Relaxed structures from a DFT study of the bcc Mo(001) / hcp Ru(10-10) junction

They can include metastable forms and reference structures, such as a clean host or a free molecule. Learned potentials proposed many of the starting structures, and made any amorphous part.

The stack (Mo46Ru56), relaxed in r2SCAN under constraints:
102
Lattice="6.9656 0 0 1.2184 9.953 0 0 0 35" pbc="T T F"
Mo 2.077 0.711 6.5
Mo 6.232 2.133 6.5
Mo 3.42 3.555 6.5
Mo 0.609 4.976 6.5
Mo 4.764 6.398 6.5
Mo 1.952 7.82 6.5
Mo 6.107 9.242 6.5
Mo 0 0 8.077
Mo 4.154 1.422 8.077
Mo 1.343 2.844 8.077
Mo 5.498 4.266 8.077
Mo 2.686 5.687 8.077
Mo 6.841 7.109 8.077
Mo 4.03 8.531 8.077
Mo 2.077 0.711 9.654
Mo 6.232 2.133 9.654
Mo 3.42 3.555 9.654
Mo 0.609 4.977 9.654
Mo 4.764 6.398 9.654
Mo 1.952 7.82 9.654
Mo 6.107 9.242 9.654
Mo 5.511 4.238 11.196
Mo 2.689 5.673 11.173
Mo 6.84 7.119 11.173
Mo 4.018 8.558 11.189
Mo 6.947 0.015 11.255
Mo 4.157 1.421 11.262
Mo 1.362 2.828 11.253
Mo 4.766 6.411 12.688
Mo 1.894 7.83 12.745
Mo 3.482 3.547 12.848
Mo 0.678 4.956 12.753
Mo 6.054 9.243 12.848
Mo 2.051 0.74 12.878
Mo 6.261 2.104 12.903
Mo 5.648 4.309 14.226
Mo 2.862 5.777 14.216
Mo 6.695 7.014 14.212
Mo 3.844 8.492 14.245
Mo 4.162 1.432 14.481
Mo 1.474 2.998 14.483
Mo 8.025 9.765 14.496
Mo 1.821 0.655 16.017
Ru 6.438 2.252 16.003
Ru 4.159 3.773 16.08
Ru 5.33 8.992 16.096
Ru 2.119 5.401 16.384
Ru 7.354 7.391 16.402
Mo 4.742 6.392 16.792
Mo 6.711 4.705 16.936
Mo 2.755 8.067 16.951
Ru 4.14 1.417 17.079
Ru 1.915 2.998 17.101
Ru 7.577 9.81 17.088
Ru 3.391 4.743 18.53
Ru 6.106 8.049 18.532
Ru 0.657 1.419 18.636
Ru 5.504 3.081 18.561
Ru 1.264 6.393 18.644
Ru 3.992 9.712 18.557
Ru 5.789 5.565 19.319
Ru 3.708 7.224 19.324
Ru 1.589 8.9 19.34
Ru 5.198 0.59 19.37
Ru 3.083 2.248 19.361
Ru 0.944 3.892 19.356
Ru 1.717 0.582 20.906
Ru 6.556 2.258 20.919
Ru 4.446 3.912 20.913
Ru 2.331 5.565 20.906
Ru 7.167 7.228 20.907
Ru 5.051 8.878 20.92
Ru 4.136 1.418 21.703
Ru 2.02 3.081 21.703
Ru 6.861 4.741 21.699
Ru 4.748 6.395 21.704
Ru 2.634 8.053 21.697
Ru 7.475 9.711 21.704
Ru 0.657 1.419 23.26
Ru 5.503 3.078 23.26
Ru 3.385 4.737 23.26
Ru 1.266 6.396 23.26
Ru 6.113 8.055 23.26
Ru 3.994 9.713 23.26
Ru 5.199 0.59 24.043
Ru 3.08 2.249 24.043
Ru 0.961 3.907 24.043
Ru 5.808 5.566 24.043
Ru 3.689 7.225 24.043
Ru 1.57 8.884 24.043
Ru 1.716 0.59 25.6
Ru 6.563 2.249 25.6
Ru 4.444 3.907 25.6
Ru 2.325 5.566 25.6
Ru 7.172 7.225 25.6
Ru 5.053 8.884 25.6
Ru 4.139 1.419 26.384
Ru 2.021 3.078 26.384
Ru 6.867 4.737 26.384
Ru 4.749 6.396 26.384
Ru 2.63 8.055 26.384
Ru 7.477 9.713 26.384

The stack (Mo46Ru56), relaxed in r2SCAN under constraints:
102
Lattice="6.9656 0 0 1.2184 9.953 0 0 0 35" pbc="T T F"
Mo 2.077 0.711 6.5
Mo 6.232 2.133 6.5
Mo 3.42 3.555 6.5
Mo 0.609 4.976 6.5
Mo 4.764 6.398 6.5
Mo 1.952 7.82 6.5
Mo 6.107 9.242 6.5
Mo 0 0 8.077
Mo 4.154 1.422 8.077
Mo 1.343 2.844 8.077
Mo 5.498 4.266 8.077
Mo 2.686 5.687 8.077
Mo 6.841 7.109 8.077
Mo 4.03 8.531 8.077
Mo 2.077 0.711 9.654
Mo 6.232 2.133 9.654
Mo 3.42 3.555 9.654
Mo 0.609 4.977 9.654
Mo 4.764 6.398 9.654
Mo 1.952 7.82 9.654
Mo 6.107 9.242 9.654
Mo 1.357 2.824 11.213
Mo 5.501 4.245 11.186
Mo 2.685 5.685 11.158
Mo 6.838 7.127 11.185
Mo 4.013 8.55 11.215
Mo 6.959 0.012 11.252
Mo 4.164 1.409 11.256
Mo 0.638 4.96 12.722
Mo 4.73 6.415 12.72
Mo 3.481 3.537 12.785
Mo 1.903 7.842 12.798
Mo 2.075 0.716 12.884
Mo 6.274 2.116 12.886
Mo 6.069 9.259 12.872
Mo 2.681 5.676 14.146
Mo 1.476 2.898 14.305
Mo 5.646 4.358 14.252
Mo 6.666 7.016 14.252
Mo 3.889 8.458 14.35
Mo 4.214 1.519 14.503
Mo 8.118 9.879 14.462
Ru 6.741 2.302 16.044
Mo 5.688 9.083 16.008
Mo 2.068 0.722 16.07
Ru 4.616 3.871 16.323
Ru 7.806 7.464 16.289
Ru 2.74 5.685 16.411
Mo 7.211 4.821 16.878
Mo 5.186 6.527 16.903
Ru 2.271 3.149 17.026
Ru 3.158 8.212 17.036
Ru 4.485 1.484 17.101
Ru 7.913 9.871 17.106
Ru 5.919 3.21 18.543
Ru 6.493 8.146 18.545
Ru 1.054 1.536 18.615
Ru 3.783 4.85 18.631
Ru 1.659 6.499 18.62
Ru 4.389 9.826 18.612
Ru 6.209 5.679 19.323
Ru 4.099 7.35 19.349
Ru 5.596 0.699 19.371
Ru 3.461 2.348 19.357
Ru 1.348 4.008 19.355
Ru 1.983 9.007 19.356
Ru 2.11 0.705 20.918
Ru 6.954 2.369 20.933
Ru 4.845 4.022 20.917
Ru 2.725 5.679 20.93
Ru 7.568 7.335 20.918
Ru 5.452 8.989 20.925
Ru 4.533 1.534 21.712
Ru 2.412 3.191 21.716
Ru 7.263 4.851 21.711
Ru 5.149 6.508 21.711
Ru 3.031 8.169 21.714
Ru 7.871 9.823 21.713
Ru 1.054 1.532 23.27
Ru 5.901 3.191 23.27
Ru 3.782 4.85 23.27
Ru 1.664 6.509 23.27
Ru 6.511 8.168 23.27
Ru 4.392 9.827 23.27
Ru 5.597 0.703 24.053
Ru 3.478 2.362 24.053
Ru 1.359 4.021 24.053
Ru 6.206 5.68 24.053
Ru 4.087 7.338 24.053
Ru 1.968 8.997 24.053
Ru 2.114 0.703 25.61
Ru 6.961 2.362 25.61
Ru 4.842 4.021 25.61
Ru 2.723 5.68 25.61
Ru 7.57 7.338 25.61
Ru 5.451 8.997 25.61
Ru 4.537 1.532 26.394
Ru 2.418 3.191 26.394
Ru 7.265 4.85 26.394
Ru 5.146 6.509 26.394
Ru 3.028 8.168 26.394
Ru 7.875 9.827 26.394

The stack (Mo47Ru55), relaxed in r2SCAN under constraints:
102
Lattice="6.9656 0 0 1.2184 9.953 0 0 0 35" pbc="T T F"
Mo 2.077 0.711 6.5
Mo 6.232 2.133 6.5
Mo 3.42 3.555 6.5
Mo 0.609 4.976 6.5
Mo 4.764 6.398 6.5
Mo 1.952 7.82 6.5
Mo 6.107 9.242 6.5
Mo 0 0 8.077
Mo 4.154 1.422 8.077
Mo 1.343 2.844 8.077
Mo 5.498 4.266 8.077
Mo 2.686 5.687 8.077
Mo 6.841 7.109 8.077
Mo 4.03 8.531 8.077
Mo 2.077 0.711 9.654
Mo 6.232 2.133 9.654
Mo 3.42 3.555 9.654
Mo 0.609 4.977 9.654
Mo 4.764 6.398 9.654
Mo 1.952 7.82 9.654
Mo 6.107 9.242 9.654
Mo 4.149 1.437 11.183
Mo 1.324 2.868 11.203
Mo 6.858 7.096 11.244
Mo 4.041 8.507 11.193
Mo 1.221 9.941 11.167
Mo 5.479 4.279 11.257
Mo 2.689 5.682 11.255
Mo 2.071 0.728 12.694
Mo 6.174 2.145 12.763
Mo 2.012 7.81 12.831
Mo 6.155 9.223 12.751
Mo 3.364 3.556 12.867
Mo 7.542 5.006 12.883
Mo 4.794 6.369 12.89
Mo 0.155 0.048 14.189
Mo 4.193 8.613 14.248
Mo 3.988 1.336 14.264
Mo 1.123 2.793 14.297
Mo 2.695 5.704 14.438
Mo 6.955 7.224 14.433
Mo 5.366 4.133 14.485
Mo 2.762 3.383 16.031
Ru 5.01 6.559 16.032
Mo 2.63 8.012 16.033
Mo 7.341 4.966 16.079
Ru 4.793 1.797 16.41
Ru 7.727 9.84 16.403
Mo 2.127 0.778 16.785
Mo 5.317 9.055 16.909
Ru 7.139 2.484 16.985
Ru 4.929 4.197 17.123
Ru 2.71 5.731 17.113
Ru 7.413 7.363 17.111
Ru 3.454 2.421 18.552
Ru 1.351 4.1 18.614
Ru 4.104 7.434 18.565
Ru 1.982 9.076 18.56
Ru 5.585 0.777 18.664
Ru 6.202 5.762 18.663
Ru 1.065 1.614 19.333
Ru 4.379 9.908 19.328
Ru 5.917 3.282 19.362
Ru 3.77 4.924 19.388
Ru 1.664 6.587 19.367
Ru 6.497 8.243 19.39
Ru 4.53 1.611 20.923
Ru 2.414 3.26 20.936
Ru 7.265 4.926 20.93
Ru 5.136 6.599 20.941
Ru 3.028 8.25 20.924
Ru 7.885 9.904 20.93
Ru 2.111 0.78 21.715
Ru 6.964 2.438 21.719
Ru 4.838 4.093 21.72
Ru 2.718 5.758 21.723
Ru 7.564 7.421 21.724
Ru 5.442 9.081 21.72
Ru 5.593 0.781 23.277
Ru 3.474 2.44 23.277
Ru 1.355 4.099 23.277
Ru 6.202 5.758 23.277
Ru 4.083 7.416 23.277
Ru 1.964 9.075 23.277
Ru 1.051 1.611 24.061
Ru 5.897 3.269 24.061
Ru 3.779 4.928 24.061
Ru 1.66 6.587 24.061
Ru 6.507 8.246 24.061
Ru 4.388 9.905 24.061
Ru 4.533 1.611 25.618
Ru 2.415 3.269 25.618
Ru 7.261 4.928 25.618
Ru 5.143 6.587 25.618
Ru 3.024 8.246 25.618
Ru 7.871 9.905 25.618
Ru 2.11 0.781 26.402
Ru 6.957 2.44 26.402
Ru 4.838 4.099 26.402
Ru 2.719 5.758 26.402
Ru 7.566 7.416 26.402
Ru 5.447 9.075 26.402

The stack (Mo45Ru57), relaxed in r2SCAN under constraints:
102
Lattice="6.9656 0 0 1.2184 9.953 0 0 0 35" pbc="T T F"
Mo 2.077 0.711 6.5
Mo 6.232 2.133 6.5
Mo 3.42 3.555 6.5
Mo 0.609 4.976 6.5
Mo 4.764 6.398 6.5
Mo 1.952 7.82 6.5
Mo 6.107 9.242 6.5
Mo 0 0 8.077
Mo 4.154 1.422 8.077
Mo 1.343 2.844 8.077
Mo 5.498 4.266 8.077
Mo 2.686 5.687 8.077
Mo 6.841 7.109 8.077
Mo 4.03 8.531 8.077
Mo 2.077 0.711 9.654
Mo 6.232 2.133 9.654
Mo 3.42 3.555 9.654
Mo 0.609 4.977 9.654
Mo 4.764 6.398 9.654
Mo 1.952 7.82 9.654
Mo 6.107 9.242 9.654
Mo 6.952 0.014 11.248
Mo 1.363 2.829 11.242
Mo 5.519 4.243 11.196
Mo 2.696 5.677 11.169
Mo 6.841 7.127 11.177
Mo 4.021 8.557 11.203
Mo 4.156 1.423 11.256
Mo 0.671 4.964 12.747
Mo 4.766 6.398 12.688
Mo 3.483 3.55 12.847
Mo 1.883 7.833 12.753
Mo 2.06 0.733 12.893
Mo 6.268 2.102 12.878
Mo 6.05 9.246 12.855
Mo 2.859 5.762 14.214
Mo 6.661 7.05 14.236
Mo 5.731 4.337 14.274
Mo 3.839 8.476 14.259
Mo 1.494 2.954 14.429
Mo 4.188 1.407 14.469
Mo 8.075 9.806 14.463
Ru 1.848 0.624 16.029
Mo 4.086 3.797 16.01
Mo 6.498 2.271 16.054
Ru 5.318 9.023 16.109
Ru 2.078 5.466 16.374
Ru 7.399 7.451 16.393
Mo 4.774 6.424 16.72
Ru 2.817 8.102 16.931
Ru 6.692 4.759 16.951
Ru 4.154 1.449 17.078
Ru 1.922 3.033 17.072
Ru 7.587 9.847 17.06
Ru 3.405 4.79 18.511
Ru 6.113 8.088 18.526
Ru 3.997 9.743 18.543
Ru 0.66 1.451 18.617
Ru 5.508 3.118 18.56
Ru 1.281 6.451 18.619
Ru 5.196 0.634 19.35
Ru 3.093 2.29 19.34
Ru 0.944 3.948 19.319
Ru 5.806 5.597 19.303
Ru 3.705 7.27 19.299
Ru 1.597 8.928 19.328
Ru 1.733 0.619 20.901
Ru 6.571 2.294 20.888
Ru 4.452 3.952 20.893
Ru 2.334 5.603 20.889
Ru 7.175 7.268 20.892
Ru 5.058 8.919 20.895
Ru 4.154 1.458 21.684
Ru 2.03 3.122 21.676
Ru 6.869 4.781 21.678
Ru 4.757 6.435 21.668
Ru 2.646 8.087 21.679
Ru 7.49 9.748 21.677
Ru 0.668 1.458 23.237
Ru 5.515 3.117 23.237
Ru 3.396 4.776 23.237
Ru 1.277 6.435 23.237
Ru 6.124 8.093 23.237
Ru 4.005 9.752 23.237
Ru 5.21 0.629 24.02
Ru 3.092 2.287 24.02
Ru 0.973 3.946 24.02
Ru 5.82 5.605 24.02
Ru 3.701 7.264 24.02
Ru 1.582 8.923 24.02
Ru 1.728 0.629 25.578
Ru 6.574 2.287 25.578
Ru 4.456 3.946 25.578
Ru 2.337 5.605 25.578
Ru 7.184 7.264 25.578
Ru 5.065 8.923 25.578
Ru 4.151 1.458 26.361
Ru 2.032 3.117 26.361
Ru 6.879 4.776 26.361
Ru 4.76 6.435 26.361
Ru 2.641 8.093 26.361
Ru 7.488 9.752 26.361

The stack (Mo46Ru55), relaxed in r2SCAN under constraints:
101
Lattice="6.9656 0 0 1.2184 9.953 0 0 0 35" pbc="T T F"
Mo 2.077 0.711 6.5
Mo 6.232 2.133 6.5
Mo 3.42 3.555 6.5
Mo 0.609 4.976 6.5
Mo 4.764 6.398 6.5
Mo 1.952 7.82 6.5
Mo 6.107 9.242 6.5
Mo 0 0 8.077
Mo 4.154 1.422 8.077
Mo 1.343 2.844 8.077
Mo 5.498 4.266 8.077
Mo 2.686 5.687 8.077
Mo 6.841 7.109 8.077
Mo 4.03 8.531 8.077
Mo 2.077 0.711 9.654
Mo 6.232 2.133 9.654
Mo 3.42 3.555 9.654
Mo 0.609 4.977 9.654
Mo 4.764 6.398 9.654
Mo 1.952 7.82 9.654
Mo 6.107 9.242 9.654
Mo 4.182 1.415 11.22
Mo 1.355 2.832 11.185
Mo 5.498 4.266 11.234
Mo 2.675 5.699 11.185
Mo 6.813 7.116 11.22
Mo 4.023 8.537 11.23
Mo 1.225 9.947 11.23
Mo 2.125 0.696 12.806
Mo 6.295 2.151 12.829
Mo 3.493 3.578 12.755
Mo 7.502 4.953 12.755
Mo 4.7 6.38 12.83
Mo 1.905 7.835 12.806
Mo 6.107 9.242 12.854
Mo 1.543 2.923 14.211
Mo 2.486 5.608 14.211
Mo 4.337 1.578 14.31
Mo 6.659 6.953 14.31
Mo 0.045 0.039 14.371
Mo 3.985 8.492 14.371
Mo 5.498 4.265 14.671
Mo 2.503 0.839 15.906
Mo 1.527 7.693 15.905
Ru 6.107 9.243 15.943
Ru 7.233 2.491 16.114
Ru 3.763 6.041 16.113
Mo 3.1 3.511 16.603
Mo 0.93 5.021 16.604
Ru 4.963 1.816 16.862
Ru 6.032 6.716 16.862
Ru 0.286 0.083 16.959
Ru 3.744 8.449 16.959
Ru 1.716 1.807 18.34
Ru 2.315 6.725 18.34
Ru 3.831 0.133 18.435
Ru 6.524 3.465 18.417
Ru 4.471 5.068 18.417
Ru 7.164 8.399 18.435
Ru 2.015 4.266 19.114
Ru 6.235 0.952 19.183
Ru 4.118 2.602 19.184
Ru 6.877 5.93 19.184
Ru 4.761 7.58 19.183
Ru 2.624 9.243 19.195
Ru 2.761 0.955 20.737
Ru 0.639 2.624 20.696
Ru 5.498 4.266 20.748
Ru 3.391 5.908 20.696
Ru 1.269 7.577 20.737
Ru 6.107 9.243 20.739
Ru 0.344 0.132 21.52
Ru 5.179 1.781 21.524
Ru 3.06 3.437 21.515
Ru 0.97 5.095 21.515
Ru 5.817 6.752 21.524
Ru 3.686 8.401 21.52
Ru 3.829 0.119 23.079
Ru 1.71 1.778 23.079
Ru 6.557 3.437 23.079
Ru 4.438 5.095 23.079
Ru 2.32 6.754 23.079
Ru 7.166 8.413 23.079
Ru 6.253 0.948 23.863
Ru 4.134 2.607 23.863
Ru 2.015 4.266 23.863
Ru 6.862 5.925 23.863
Ru 4.743 7.584 23.863
Ru 2.624 9.243 23.863
Ru 2.77 0.948 25.42
Ru 0.651 2.607 25.42
Ru 5.498 4.266 25.42
Ru 3.379 5.925 25.42
Ru 1.26 7.584 25.42
Ru 6.107 9.243 25.42
Ru 0.346 0.119 26.203
Ru 5.193 1.778 26.203
Ru 3.074 3.437 26.203
Ru 0.956 5.095 26.203
Ru 5.802 6.754 26.203
Ru 3.684 8.413 26.203

The stack (Mo46Ru55), relaxed in r2SCAN under constraints:
101
Lattice="6.9656 0 0 1.2184 9.953 0 0 0 35" pbc="T T F"
Mo 2.077 0.711 6.5
Mo 6.232 2.133 6.5
Mo 3.42 3.555 6.5
Mo 0.609 4.976 6.5
Mo 4.764 6.398 6.5
Mo 1.952 7.82 6.5
Mo 6.107 9.242 6.5
Mo 0 0 8.077
Mo 4.154 1.422 8.077
Mo 1.343 2.844 8.077
Mo 5.498 4.266 8.077
Mo 2.686 5.687 8.077
Mo 6.841 7.109 8.077
Mo 4.03 8.531 8.077
Mo 2.077 0.711 9.654
Mo 6.232 2.133 9.654
Mo 3.42 3.555 9.654
Mo 0.609 4.977 9.654
Mo 4.764 6.398 9.654
Mo 1.952 7.82 9.654
Mo 6.107 9.242 9.654
Mo 6.956 0.001 11.194
Mo 4.137 1.43 11.198
Mo 1.329 2.849 11.219
Mo 5.499 4.266 11.232
Mo 2.711 5.686 11.23
Mo 6.858 7.099 11.208
Mo 4.035 8.526 11.23
Mo 2.004 0.697 12.797
Mo 6.183 2.148 12.801
Mo 3.417 3.533 12.833
Mo 0.636 4.978 12.83
Mo 4.812 6.4 12.838
Mo 2.039 7.823 12.785
Mo 6.095 9.241 12.759
Mo 6.825 0.006 14.284
Mo 3.947 1.328 14.274
Mo 1.238 2.846 14.33
Mo 2.824 5.686 14.345
Mo 7.056 7.176 14.262
Mo 5.516 4.263 14.412
Mo 4.142 8.547 14.492
Ru 5.739 1.764 15.884
Ru 5.414 6.68 15.937
Ru 2.145 7.847 15.918
Mo 3.245 3.322 16.026
Mo 0.849 5.191 16.012
Mo 1.555 0.61 16.067
Mo 6.936 8.772 16.711
Ru 3.793 0.309 16.874
Ru 0.786 2.798 16.988
Ru 5.508 4.258 16.966
Ru 3.273 5.845 16.951
Ru 6.901 6.032 18.338
Ru 2.623 9.258 18.34
Ru 6.299 1.016 18.408
Ru 4.156 2.613 18.44
Ru 4.791 7.728 18.35
Ru 2.059 4.332 18.535
Ru 1.713 1.817 19.213
Ru 6.578 3.521 19.232
Ru 4.476 5.154 19.204
Ru 2.369 6.82 19.199
Ru 7.198 8.473 19.236
Ru 3.837 0.184 19.34
Ru 0.388 0.166 20.744
Ru 5.817 6.825 20.741
Ru 5.244 1.831 20.784
Ru 3.121 3.477 20.76
Ru 0.973 5.174 20.766
Ru 3.696 8.47 20.762
Ru 0.711 2.661 21.546
Ru 3.394 5.99 21.535
Ru 2.812 1.004 21.579
Ru 5.528 4.335 21.565
Ru 1.281 7.641 21.571
Ru 6.144 9.295 21.554
Ru 6.283 1.008 23.119
Ru 4.165 2.667 23.119
Ru 2.046 4.326 23.119
Ru 6.893 5.985 23.119
Ru 4.774 7.644 23.119
Ru 2.655 9.303 23.119
Ru 3.86 0.179 23.903
Ru 1.741 1.838 23.903
Ru 6.588 3.497 23.903
Ru 4.469 5.155 23.903
Ru 2.35 6.814 23.903
Ru 7.197 8.473 23.903
Ru 0.377 0.179 25.46
Ru 5.224 1.838 25.46
Ru 3.105 3.497 25.46
Ru 0.986 5.155 25.46
Ru 5.833 6.814 25.46
Ru 3.714 8.473 25.46
Ru 2.801 1.008 26.243
Ru 0.682 2.667 26.243
Ru 5.529 4.326 26.243
Ru 3.41 5.985 26.243
Ru 1.291 7.644 26.243
Ru 6.138 9.303 26.243

The stack (Mo49Ru60), relaxed in r2SCAN under constraints:
109
Lattice="6.9656 0 0 1.2184 9.953 0 0 0 35" pbc="T T F"
Mo 2.077 0.711 6.5
Mo 6.232 2.133 6.5
Mo 3.42 3.555 6.5
Mo 0.609 4.976 6.5
Mo 4.764 6.398 6.5
Mo 1.952 7.82 6.5
Mo 6.107 9.242 6.5
Mo 0 0 8.077
Mo 4.154 1.422 8.077
Mo 1.343 2.844 8.077
Mo 5.498 4.266 8.077
Mo 2.686 5.687 8.077
Mo 6.841 7.109 8.077
Mo 4.03 8.531 8.077
Mo 2.077 0.711 9.654
Mo 6.232 2.133 9.654
Mo 3.42 3.555 9.654
Mo 0.609 4.977 9.654
Mo 4.764 6.398 9.654
Mo 1.952 7.82 9.654
Mo 6.107 9.242 9.654
Mo 4.155 1.422 11.152
Mo 1.337 2.86 11.202
Mo 5.489 4.286 11.238
Mo 4.039 8.51 11.237
Mo 1.226 9.937 11.202
Mo 2.679 5.7 11.256
Mo 6.849 7.097 11.256
Mo 2.078 0.693 12.749
Mo 6.232 2.15 12.749
Mo 3.386 3.597 12.779
Mo 6.142 9.2 12.779
Mo 7.552 4.992 12.862
Mo 4.764 6.398 12.867
Mo 1.976 7.805 12.861
Mo 4.155 1.422 14.114
Mo 0.093 0.008 14.313
Mo 1.252 2.836 14.314
Mo 5.404 4.263 14.417
Mo 4.124 8.534 14.416
Mo 2.647 5.72 14.486
Mo 6.883 7.076 14.486
Mo 2.476 0.806 15.843
Mo 5.834 2.037 15.843
Mo 3.146 3.466 15.855
Mo 6.383 9.331 15.855
Mo 7.376 4.75 16.081
Mo 4.765 6.399 16.08
Mo 2.153 8.048 16.08
Ru 2.418 5.586 17.559
Ru 7.114 7.208 17.559
Ru 4.693 4.018 17.676
Ru 4.841 8.777 17.678
Ru 1.552 0.441 17.923
Ru 6.766 2.4 17.921
Ru 4.159 1.421 18.324
Ru 2.168 3.099 18.494
Ru 7.367 9.696 18.493
Ru 6.977 4.82 18.616
Ru 4.767 6.397 18.616
Ru 2.557 7.974 18.616
Ru 0.675 1.421 20.142
Ru 5.529 3.09 20.06
Ru 3.405 4.748 20.073
Ru 1.284 6.397 20.147
Ru 6.129 8.046 20.072
Ru 4.006 9.705 20.061
Ru 5.201 0.584 20.817
Ru 3.115 2.258 20.817
Ru 0.998 3.904 20.862
Ru 5.814 5.561 20.901
Ru 3.72 7.233 20.901
Ru 1.571 8.891 20.862
Ru 1.743 0.592 22.423
Ru 6.572 2.249 22.423
Ru 4.45 3.903 22.429
Ru 2.342 5.563 22.426
Ru 7.191 7.231 22.426
Ru 5.084 8.891 22.429
Ru 4.158 1.421 23.211
Ru 2.042 3.073 23.21
Ru 6.881 4.731 23.215
Ru 4.767 6.397 23.217
Ru 2.652 8.063 23.214
Ru 7.492 9.721 23.21
Ru 0.674 1.42 24.773
Ru 5.521 3.079 24.773
Ru 3.403 4.738 24.773
Ru 1.284 6.397 24.773
Ru 6.131 8.056 24.773
Ru 4.012 9.715 24.773
Ru 5.217 0.591 25.556
Ru 3.098 2.25 25.556
Ru 0.979 3.909 25.556
Ru 5.826 5.567 25.556
Ru 3.707 7.226 25.556
Ru 1.588 8.885 25.556
Ru 1.734 0.591 27.114
Ru 6.581 2.25 27.114
Ru 4.462 3.909 27.114
Ru 2.343 5.567 27.114
Ru 7.19 7.226 27.114
Ru 5.071 8.885 27.114
Ru 4.157 1.42 27.897
Ru 2.039 3.079 27.897
Ru 6.885 4.738 27.897
Ru 4.767 6.397 27.897
Ru 2.648 8.056 27.897
Ru 7.495 9.715 27.897

The stack (Mo46Ru56, net moment 6 μB), relaxed in r2SCAN under constraints:
102
Lattice="6.9656 0 0 1.2184 9.953 0 0 0 35" pbc="T T F"
Mo 2.077 0.711 6.5
Mo 6.232 2.133 6.5
Mo 3.42 3.555 6.5
Mo 0.609 4.976 6.5
Mo 4.764 6.398 6.5
Mo 1.952 7.82 6.5
Mo 6.107 9.242 6.5
Mo 0 0 8.077
Mo 4.154 1.422 8.077
Mo 1.343 2.844 8.077
Mo 5.498 4.266 8.077
Mo 2.686 5.687 8.077
Mo 6.841 7.109 8.077
Mo 4.03 8.531 8.077
Mo 2.077 0.711 9.654
Mo 6.232 2.133 9.654
Mo 3.42 3.555 9.654
Mo 0.609 4.977 9.654
Mo 4.764 6.398 9.654
Mo 1.952 7.82 9.654
Mo 6.107 9.242 9.654
Mo 1.356 2.825 11.214
Mo 5.501 4.247 11.188
Mo 2.684 5.685 11.16
Mo 6.837 7.127 11.186
Mo 4.013 8.55 11.216
Mo 6.958 0.012 11.252
Mo 4.163 1.41 11.258
Mo 0.635 4.962 12.723
Mo 4.728 6.416 12.722
Mo 3.479 3.539 12.786
Mo 1.9 7.844 12.8
Mo 2.073 0.718 12.885
Mo 6.273 2.118 12.887
Mo 6.068 9.26 12.872
Mo 2.675 5.682 14.149
Mo 1.477 2.901 14.309
Mo 5.643 4.359 14.255
Mo 6.665 7.018 14.254
Mo 3.888 8.462 14.352
Mo 4.213 1.52 14.508
Mo 8.117 9.883 14.465
Ru 6.742 2.302 16.043
Mo 5.69 9.081 16.008
Mo 2.07 0.721 16.071
Ru 4.619 3.869 16.326
Ru 7.814 7.466 16.285
Ru 2.741 5.679 16.412
Mo 7.213 4.822 16.876
Mo 5.19 6.527 16.901
Ru 2.272 3.147 17.026
Ru 3.164 8.209 17.037
Ru 4.488 1.483 17.102
Ru 7.916 9.872 17.106
Ru 5.922 3.209 18.545
Ru 6.496 8.145 18.544
Ru 1.057 1.535 18.618
Ru 3.786 4.849 18.633
Ru 1.662 6.5 18.62
Ru 4.391 9.826 18.614
Ru 6.211 5.678 19.324
Ru 5.598 0.698 19.373
Ru 3.464 2.348 19.359
Ru 1.351 4.008 19.356
Ru 4.101 7.35 19.352
Ru 1.985 9.006 19.358
Ru 2.112 0.705 20.917
Ru 6.956 2.368 20.933
Ru 4.846 4.022 20.916
Ru 2.726 5.679 20.93
Ru 7.569 7.334 20.917
Ru 5.454 8.988 20.925
Ru 4.534 1.535 21.712
Ru 2.413 3.191 21.716
Ru 7.264 4.851 21.711
Ru 5.15 6.508 21.711
Ru 3.033 8.169 21.714
Ru 7.872 9.822 21.714
Ru 1.054 1.532 23.27
Ru 5.901 3.191 23.27
Ru 3.782 4.85 23.27
Ru 1.664 6.509 23.27
Ru 6.511 8.168 23.27
Ru 4.392 9.827 23.27
Ru 5.597 0.703 24.053
Ru 3.478 2.362 24.053
Ru 1.359 4.021 24.053
Ru 6.206 5.68 24.053
Ru 4.087 7.338 24.053
Ru 1.968 8.997 24.053
Ru 2.114 0.703 25.61
Ru 6.961 2.362 25.61
Ru 4.842 4.021 25.61
Ru 2.723 5.68 25.61
Ru 7.57 7.338 25.61
Ru 5.451 8.997 25.61
Ru 4.537 1.532 26.394
Ru 2.418 3.191 26.394
Ru 7.265 4.85 26.394
Ru 5.146 6.509 26.394
Ru 3.028 8.168 26.394
Ru 7.875 9.827 26.394
